Relaxed structures: amorphous Ta50Ti38Zr12 oxide

A learned potential made each cell by melting and quenching, and DFT then relaxed it at 0 K.

A cell of the glass, with its volume free (O72Ta16Ti12Zr4), relaxed in r2SCAN+rVV10:
104
Lattice="10.9809 0 0 0 10.9809 0 0 0 10.9809" pbc="T T T"
O 8.337 4.175 0.046
Zr 1.481 6.921 0.011
Ti 6.329 4.004 0.073
O 9.321 9.786 0.24
O 4.907 2.539 0.271
O 5.208 8.563 0.367
O 3.584 0.095 0.525
O 2.244 8.972 0.47
O 3.558 6.664 0.567
O 1.711 5.044 1.112
O 0.078 3.239 1.292
Ti 3.968 9.432 1.342
O 8.705 7.008 1.421
O 5.131 4.726 1.528
O 0.309 7.546 1.458
Ta 8.407 9.05 1.73
Ti 10.867 1.415 1.781
O 6.864 2.777 1.763
O 7.302 10.622 1.814
O 1.024 10.825 1.892
Ti 3.552 5.541 2.054
O 9.246 1.232 2.422
Ti 4.851 3.069 2.493
O 3.075 3.603 2.53
Zr 0.889 8.905 2.686
Ta 7.334 1.291 2.839
O 2.864 8.392 2.845
Ta 1.063 4.1 2.852
O 9.779 9.295 2.858
O 5.255 1.29 2.954
O 4.834 9.621 2.993
O 10.382 5.018 3.199
O 0.871 2.119 3.295
O 2.054 5.837 3.349
Ti 8.93 6.225 3.261
O 7.428 8.317 3.304
O 7.508 5.321 3.483
O 4.584 6.353 3.477
O 2.837 0.466 4.086
O 5.233 3.736 4.094
Ti 4.118 8.006 4.198
Ti 4.592 0.142 4.3
O 0.486 7.6 4.326
O 7.85 2.374 4.405
O 6.735 10.9 4.375
O 0.404 10.113 4.649
O 1.395 4.056 4.83
Ta 1.085 0.847 4.856
Zr 6.003 5.335 5.007
O 9.16 6.827 5.012
Ta 6.975 9.121 4.984
Ta 1.474 5.898 5.249
O 6.013 7.398 5.248
O 10.385 1.731 5.42
O 2.855 7.396 5.436
O 4.711 9.454 5.365
O 8.794 9.462 5.428
Ta 10.383 8.434 5.716
Ta 9.006 2.921 5.793
O 4.709 0.809 6.108
O 7.741 4.759 6.093
O 10.19 4.394 6.196
O 1.79 0.849 6.56
O 0.244 6.742 6.575
O 5.009 4.962 6.806
Ti 9.119 5.76 6.789
O 2.39 5.494 6.928
O 0.638 9.171 7.03
O 6.578 9.552 7
O 8.994 7.694 7.229
Ta 4.854 10.382 7.303
O 8.419 2.401 7.467
Zr 2.167 7.649 7.621
O 3.214 9.468 7.673
Ti 1.19 10.773 7.995
O 10.617 0.636 8.125
Ta 3.792 4.801 8.213
Ti 7.803 8.556 8.343
O 3.792 2.911 8.525
O 8.76 5.217 8.649
O 3.778 6.86 8.728
O 8.391 10.176 8.714
O 5.016 0.383 8.915
O 6.152 7.892 8.912
Ta 8.592 3.164 9.248
O 1.09 7.498 9.177
O 2.367 0.471 9.31
O 6.673 3.244 9.441
O 10.557 3.281 9.364
O 2.083 4.908 9.474
O 0.514 9.901 9.703
O 4.875 4.986 9.829
O 8.623 7.71 9.794
Ta 9.749 10.976 9.773
Ta 3.909 1.646 9.957
O 8.663 1.514 10.172
Ta 5.16 6.96 10.192
Ta 0.964 3.831 10.513
Ta 8.845 6.073 10.622
O 2.268 2.496 10.727
O 10.684 5.633 10.675
O 6.745 6.035 10.838
O 0.105 1 10.953
Ti 1.652 10.719 10.962

A cell of the glass, with its volume free (O72Ta16Ti12Zr4), relaxed in r2SCAN+rVV10:
104
Lattice="10.8798 0 0 0 10.8798 0 0 0 10.8798" pbc="T T T"
O 5.044 7.226 0.225
Ti 2.149 6.584 0.357
O 6.9 3.992 0.75
O 8.271 0.113 0.758
Ti 1.391 1.474 0.804
Ta 9.346 2.036 0.927
O 8.874 6.674 0.927
Ti 5.016 4.405 0.975
O 3.111 5.003 1.107
Ti 2.461 9.454 1.107
O 0.674 5.825 1.205
O 5.672 0.442 1.26
O 4.616 2.713 1.256
O 3.083 0.649 1.384
O 4.217 9.351 1.35
O 9.568 3.822 1.519
O 10.679 1.047 1.747
O 2.784 7.426 1.76
Ti 9.638 5.501 2.107
O 1.637 2.859 2.159
Zr 4.919 7.825 2.319
O 8.045 1.868 2.367
O 5.506 5.718 2.444
Ta 7.121 10.767 2.365
Ta 1.73 4.634 2.535
O 6.642 8.985 2.51
O 1.625 9.484 2.749
Ti 4.305 1.194 2.902
O 8.322 5.495 3.38
O 0.066 5.155 3.549
O 6.04 0.973 3.606
O 3.821 10.627 3.818
Ti 6.572 5.41 3.937
O 3.712 2.401 4.046
O 6.478 3.552 4
O 2.775 4.91 4.007
O 8.225 0.041 4.147
O 3.911 7.948 4.095
Ta 7.66 2.157 4.276
O 9.274 3.008 4.549
Ta 2.433 9.498 4.471
O 6.435 7.065 4.86
O 1.482 0.086 5.221
O 9.884 9.253 5.216
O 1.296 8.097 5.273
O 1.073 3.196 5.425
Zr 9.922 4.716 5.391
O 5.007 5.095 5.393
O 9.33 6.829 5.428
Zr 3.412 3.646 5.516
O 7.732 4.957 5.912
O 7.307 1.474 6.044
Zr 4.617 7.386 5.964
Ta 8.695 10.428 6.008
O 3.56 9.192 6.201
O 10.008 0.923 6.339
Ta 0.902 1.568 6.288
Ti 7.77 7.072 6.44
Ta 10.731 7.898 6.402
O 7.522 8.869 6.42
O 5.215 2.869 6.53
O 0.437 5.837 6.547
O 3.103 6.334 6.568
O 2.85 1.717 6.798
Ti 6.212 4.461 6.754
O 9.797 3.723 7.262
O 5.089 0.078 7.363
O 6.001 6.246 7.443
O 2.855 4.143 7.65
O 10.283 9.381 7.612
Ta 6.21 1.499 7.735
O 7.844 0.158 7.875
Ta 1.832 5.925 7.902
O 8.923 7.006 7.905
Ti 3.765 9.808 7.958
O 1.138 7.722 8.07
O 0.829 2.193 8.197
O 1.978 10.262 8.199
O 6.883 3.44 8.264
O 4.629 8.151 8.251
Ti 2.777 2.519 8.455
O 4.603 2.128 8.922
Ta 10.303 3.498 9.029
O 0.757 4.854 9.16
Ta 0.59 9.479 9.301
Ta 5.062 6.613 9.42
O 3.089 6.229 9.46
O 9.94 10.749 9.64
O 6.448 0.897 9.726
O 9.115 4.997 9.722
O 6.991 6.187 9.746
Ta 8.091 10.543 9.719
O 7.724 8.741 9.845
O 4.028 10.423 9.821
Ti 7.297 4.262 9.944
Ta 8.808 7.019 9.919
O 8.678 2.559 9.964
O 5.119 4.656 9.982
O 10.352 8.035 10.04
O 2.68 2.036 10.29
O 1.909 8.335 10.482
Ta 4.507 1.1 10.654
O 0.156 2.516 10.664
O 1.239 10.59 10.861

A cell of the glass, with its volume free (O70Ta16Ti12Zr3), relaxed in r2SCAN+rVV10:
101
Lattice="11.0302 0 0 0 11.0302 0 0 0 11.0302" pbc="T T T"
Ta 0.991 8.608 0.248
O 7.563 2.377 0.31
Ti 4.381 4.23 0.279
Ta 2.235 0.626 0.628
O 10.514 2.829 0.837
Ta 0.978 4.008 0.792
O 6.048 0.121 1.007
O 5.023 2.773 1.011
O 9.05 0.497 1.29
O 2.055 2.428 1.4
O 1.349 7.248 1.425
O 7.664 8.654 1.449
Ti 8.882 2.347 1.507
O 2.043 9.836 1.454
O 8.399 4.355 1.612
O 10.567 9.375 1.651
O 4.127 5.217 1.759
Ta 8.707 9.984 2.199
O 3.546 0.684 2.308
O 1.119 4.865 2.395
Ta 5.291 0.091 2.692
O 0.981 0.627 2.711
Ta 0.675 9.892 3.228
O 8.245 2.398 3.262
Ti 1.279 6.573 3.264
O 4.787 9.392 3.269
Ti 7.957 4.531 3.428
O 10.613 7.144 3.447
O 7.387 10.741 3.438
Ti 2.283 1.878 3.563
O 6.166 4.459 3.582
O 3.356 6.621 3.643
O 3.372 3.35 3.673
Ta 4.328 4.898 3.657
O 8.11 6.319 3.771
O 1.849 8.492 3.772
O 9.771 9.689 3.832
O 5.703 1.46 3.938
Ti 3.782 8.33 4.348
O 0.865 2.633 4.361
Ti 7.421 1.331 4.566
Ta 9.253 7.469 4.806
O 3.095 0.954 4.983
O 1.29 5.839 5.032
O 8.812 3.955 5.068
O 0.629 10.46 5.13
O 9.324 0.862 5.347
O 5.054 7.608 5.393
O 8.189 8.905 5.414
O 4.381 5.149 5.624
O 3.057 9.428 5.737
Zr 10.584 2.528 5.81
O 10.663 8.353 5.873
Ti 9.575 10.099 5.926
O 7.008 1.743 6.3
O 9.088 6.389 6.317
Ti 1.257 9.194 6.537
O 5.396 10.566 6.517
Ta 3.599 0.11 6.569
O 10.768 4.427 6.649
Ta 5.365 6.307 6.77
O 6.792 5.035 6.92
Ta 1.171 5.747 6.903
Ta 8.657 4.678 6.967
O 1.908 7.544 7.018
O 9.077 2.798 7.345
O 8.114 10.535 7.294
O 0.625 1.808 7.369
O 6.588 7.775 7.394
O 3.497 1.721 7.619
O 10.715 10.08 7.554
O 2.315 4.447 7.706
O 2.067 10.548 7.714
Ta 6.489 9.574 7.894
Ta 7.861 1.439 8.009
O 11.025 6.398 8.27
O 4.306 6.453 8.303
O 4.643 9.354 8.634
Ta 0.314 0.467 8.711
Ta 2.755 2.971 8.822
O 6.415 0.388 8.941
O 8.861 4.957 8.881
O 9.568 0.949 9.028
O 7.084 2.816 9.097
Ti 4.055 7.903 9.474
O 4.45 3.041 9.574
O 7.352 9.054 9.596
O 1.53 1.867 9.821
Ti 10.034 6.39 9.763
O 2.355 8.182 10.026
O 10.46 8.078 10.334
O 0.89 10.643 10.441
Zr 5.733 1.544 10.532
Zr 7.692 4.379 10.543
O 2.48 4.265 10.553
O 5.902 5.011 10.619
O 3.758 0.577 10.678
O 8.204 6.492 10.656
O 10.908 5.246 10.82
O 5.245 7.701 10.824
Ti 7.062 7.905 10.894

A cell of the glass, with its volume free (O72Ta16Ti12Zr4), relaxed in r2SCAN+rVV10:
104
Lattice="11.0485 0 0 0 11.0485 0 0 0 11.0485" pbc="T T T"
O 0.341 4.069 0.047
O 10.152 1.499 0.124
Ti 6.986 3.683 0.085
O 6.922 5.392 0.358
O 1.228 0.239 0.522
O 6.041 8.861 0.548
O 3.672 0.394 0.636
Ti 3.382 4.047 0.58
Zr 5.533 6.865 0.568
Ta 10.322 10.667 0.619
O 8.553 8.248 0.936
O 4.878 3.168 1.112
Ti 5.145 1.293 1.17
O 0.653 6.693 1.2
O 3.72 7.454 1.509
O 0.002 9.1 1.506
O 8.674 10.835 1.523
O 2.196 2.586 1.647
Ta 2.068 8.171 1.705
Ta 7.272 9.57 1.748
O 7.573 3.128 1.822
Ta 9.873 7.089 1.81
O 2.674 5.026 1.983
Ta 2.17 0.64 2.232
O 9.164 5.393 2.204
O 6.045 11.032 2.251
O 2.588 9.868 2.487
O 5.96 6.47 2.567
O 3.895 1.168 3.09
Ta 8.777 3.692 3.114
Ta 1.679 3.842 3.08
O 10.894 3.792 3.198
O 0.652 0.694 3.302
O 7.27 8.702 3.393
O 9.286 1.893 3.497
O 9.699 7.547 3.572
O 1.739 7.657 3.592
Ti 4.871 10.784 3.834
O 4.814 8.951 3.89
Ta 5.62 7.3 4.158
O 9.514 10.054 4.2
O 2.288 2.765 4.559
O 7.752 4.103 4.613
O 1.633 5.156 4.608
Ta 10.154 0.71 4.703
O 4.071 6.487 4.848
O 5.872 0.647 4.959
O 5.036 3.36 5.003
Ta 8.679 8.515 4.996
Ti 2.261 6.874 5.07
O 3.48 10.771 5.215
O 7.121 7.064 5.356
Zr 3.879 1.831 5.692
O 8.671 0.98 5.848
Ti 0.781 3.84 5.824
O 0.049 2.107 5.861
Ti 6.419 3.858 5.974
O 10.303 4.78 6.006
O 7.613 9.63 6.12
O 9.697 7.687 6.284
O 2.558 8.394 6.301
O 10.984 10.658 6.286
Ti 7.159 0.357 6.556
O 1.099 6.542 6.784
O 5.292 8.458 6.757
Ta 3.958 9.698 6.812
O 2.24 1.255 7.026
O 6.712 2.4 6.958
O 4.932 0.255 7.226
O 5.822 5.206 7.21
O 1.766 3.877 7.267
Ti 10.081 6.079 7.254
Ta 0.397 0.864 7.54
O 4.263 2.83 7.5
Zr 6.763 7.078 7.587
O 8.378 5.878 7.685
O 3.501 6.277 7.941
Ta 2.108 7.408 8.121
O 9.912 1.76 8.306
O 7.171 0.37 8.357
Ti 2.618 2.684 8.439
O 3.158 9.291 8.57
Zr 5.672 1.643 8.747
O 10.643 4.738 8.784
O 10.749 7.408 8.821
Ti 4.774 5.094 8.934
O 7.838 8.243 8.898
O 0.992 10.66 8.931
O 3.637 1.008 9.301
O 1.079 2.143 9.28
O 5.715 6.655 9.328
O 5.854 3.659 9.505
O 3.147 3.845 9.746
O 1.873 6.561 9.845
Ti 9.28 8.112 9.823
Ta 10.288 2.831 9.863
O 9.794 9.871 10.103
Ta 2.497 10.669 10.073
O 8.539 3.473 10.214
Ta 0.225 5.754 10.28
O 6.194 1.398 10.799
O 9.581 6.468 10.824
O 4.248 5.503 10.894
O 2.333 9.026 10.979

A cell of the glass, with its volume free (O72Ta16Ti12Zr4), relaxed in r2SCAN+rVV10:
104
Lattice="10.8544 0 0 0 10.8544 0 0 0 10.8544" pbc="T T T"
O 3.971 2.259 0.059
Ta 8.036 3.559 0.215
O 3.794 5.139 0.214
O 2.598 7.834 0.228
O 9.796 3.023 0.431
Ta 1.02 8.873 0.485
Ti 9.294 10.62 0.613
Ti 4.001 6.855 0.906
Ti 6.993 6.862 1.208
O 2.297 10.444 1.224
O 6.973 8.706 1.272
O 1.622 3.724 1.434
O 0.439 7.11 1.368
O 9.785 9.054 1.355
O 8.427 1.219 1.535
Ti 4.156 10.306 1.614
O 10.797 0.666 1.936
O 5.728 0.365 1.976
O 7.688 3.789 2.021
O 8.54 6.667 2.145
O 4.076 8.548 2.172
Ti 9.976 2.373 2.291
O 5.598 6.453 2.294
O 3.248 1.348 2.588
O 3.095 6.156 2.597
O 4.75 4.01 2.7
O 10.18 4.272 2.736
O 1.073 9.129 2.674
Ta 10.096 7.527 2.81
Ti 7.058 1.162 2.893
Ta 1.565 0.342 2.958
Zr 1.33 4.859 3.098
O 0.819 2.188 3.574
Ti 4.248 2.558 3.636
Zr 2.559 8.002 3.584
O 8.806 2.378 3.765
O 0.79 6.74 3.833
Ta 8.467 4.383 3.904
Ta 4.882 5.545 3.876
O 3.251 10.067 3.909
O 5.98 2.095 4.014
O 7.519 10.692 4.035
O 2.761 3.809 4.088
O 6.768 5.027 4.076
O 9.743 8.9 4.087
O 9.321 6.087 4.402
O 0.924 0.009 4.782
O 3.41 6.558 4.941
O 0.548 4.312 5.058
O 5.793 7.061 5.103
O 3.247 1.617 5.207
Ta 1.591 2.672 5.328
O 4.854 4.184 5.395
O 1.796 8.541 5.527
Ta 10.639 9.535 5.635
Ti 3.644 10.6 5.673
O 5.363 0.116 5.811
Ta 7.323 0.045 5.881
O 8.741 4.06 5.875
O 9.256 10.692 6.086
Zr 10.291 5.691 6.181
O 10.198 7.775 6.393
Ti 2.76 7.315 6.556
O 4.195 8.807 6.578
O 7.142 9.144 6.62
O 2.547 3.915 6.703
O 7.553 1.689 6.813
Ta 5.934 7.697 6.812
O 1.008 1.87 6.934
O 1.279 6.307 7.047
Ta 4.406 4.387 7.183
O 4.366 6.251 7.412
O 2.775 10.806 7.38
O 10.564 3.99 7.546
Ta 8.873 2.9 7.568
O 7.025 6.312 7.59
O 0.303 9.653 7.61
O 5.841 3.414 7.967
Ti 0.404 7.793 8.118
Ti 1.378 3.612 8.246
O 9.781 6.331 8.27
O 2.438 8.123 8.262
O 9.78 1.555 8.434
Zr 0.802 0.531 8.652
O 4.898 0.548 8.672
O 5.439 8.665 8.657
Ta 3.668 9.679 8.684
O 3.615 3.454 8.797
O 8.295 3.997 8.977
Ti 8.157 6.15 9.001
Ta 5.113 2.216 9.389
O 1.518 2.266 9.557
O 1.553 4.804 9.551
O 7.834 7.788 9.722
O 2.153 10.105 9.729
O 0.145 8.096 9.833
Ta 6.525 9.099 10.314
O 7.822 10.458 10.265
O 6.699 2.361 10.422
O 10.739 10.622 10.4
O 4.664 9.88 10.69
Ta 2.645 3.702 10.766
O 7.639 5.452 10.797
O 5.5 7.229 10.78

A cell of the glass, with its volume free (O72Ta16Ti12Zr4), relaxed in r2SCAN+rVV10:
104
Lattice="10.9072 0 0 0 10.9072 0 0 0 10.9072" pbc="T T T"
O 4.93 0.422 0.345
O 3.028 2.127 0.426
O 0.445 6.822 0.366
O 5.223 8.312 0.351
Ta 2.079 7.914 0.491
Ti 10.622 1.299 0.748
O 8.826 2.172 0.659
O 4.508 4.579 0.739
O 3.363 6.789 1.038
O 2.629 9.661 1
O 9.317 8.64 1.238
Ti 3.259 0.347 1.433
Ti 3.705 3.309 1.639
O 8.718 5.97 1.625
O 6.897 9.643 1.638
O 1.291 0.92 1.72
O 7.227 3.615 1.725
O 5.822 6.559 1.849
Ta 10.249 6.951 1.892
O 4.946 2.21 2.239
O 1.141 8.198 2.323
O 9.107 0.267 2.416
Ti 5.445 8.379 2.47
Ta 8.427 2.257 2.587
O 10.443 2.313 2.578
O 4.648 10.13 2.575
Zr 7.14 5.341 2.826
Ta 8.439 9.502 2.764
O 2.247 3.404 2.863
O 10.874 5.675 3.236
O 3.076 0.882 3.257
O 7.015 1.3 3.445
Ta 1.28 1.932 3.476
O 7.031 8.058 3.497
O 9.878 8.195 3.56
Ta 5.117 0.902 3.743
O 8.63 3.729 3.799
O 4.372 7.839 3.991
Ta 0.83 8.971 4.012
O 0.603 10.862 4.064
O 5.714 4.914 4.196
O 8.427 6.05 4.442
Ti 10.057 4.812 4.58
O 8.359 9.667 4.82
O 0.138 3.197 4.879
O 4.674 2.172 5.029
O 1.504 7.388 5.014
O 2.453 9.608 5.037
O 5.592 10.48 5.05
Ti 7.903 7.606 5.161
O 1.968 1.631 5.375
Ta 3.413 7.767 5.572
O 10.85 9.251 5.822
Ti 5.736 5.109 5.938
O 4.006 6.019 6.137
O 10.486 5.548 6.243
O 6.583 6.84 6.231
Ta 1.373 10.863 6.239
O 7.093 3.797 6.284
O 10.438 0.629 6.389
O 2.311 3.822 6.361
O 9.055 7.852 6.608
Ta 9.113 10.084 6.613
Ti 0.629 2.964 6.73
O 7.913 0.699 6.84
Zr 3.694 2.275 6.778
O 4.239 8.756 6.919
Zr 0.337 7.463 6.958
Zr 5.672 10.521 6.998
O 3.476 0.228 7.069
O 4.727 4.123 7.224
O 7.229 9.208 7.344
O 2.136 6.738 7.402
O 5.713 1.637 7.491
Ta 7.535 2.483 7.474
O 9.555 3.184 7.451
O 1.548 9.454 7.593
O 1.408 1.569 7.719
Ta 3.017 5.061 7.818
O 8.183 5.646 8.055
O 0.923 4.316 8.226
Ta 7.374 7.358 8.201
Ta 9.968 4.963 8.449
O 9.753 9.703 8.373
Ti 3.14 9.698 8.588
O 10.592 6.725 8.672
O 3.175 3.125 8.761
O 5.776 7.04 9.026
O 5.095 9.921 8.986
O 7.374 2.873 9.291
O 3.726 5.697 9.442
O 2.628 0.165 9.638
Ti 2.123 1.934 9.633
O 2.621 8.288 9.646
O 8.212 7.986 9.75
Ti 9.177 9.574 10.116
O 7.705 10.636 10.123
O 9.493 4.486 10.196
O 0.482 2.271 10.36
O 6.732 5.247 10.606
Ta 5.981 10 10.69
Ti 7.881 3.832 10.764
Ta 5.077 6.234 10.796
O 10.499 10.578 10.868
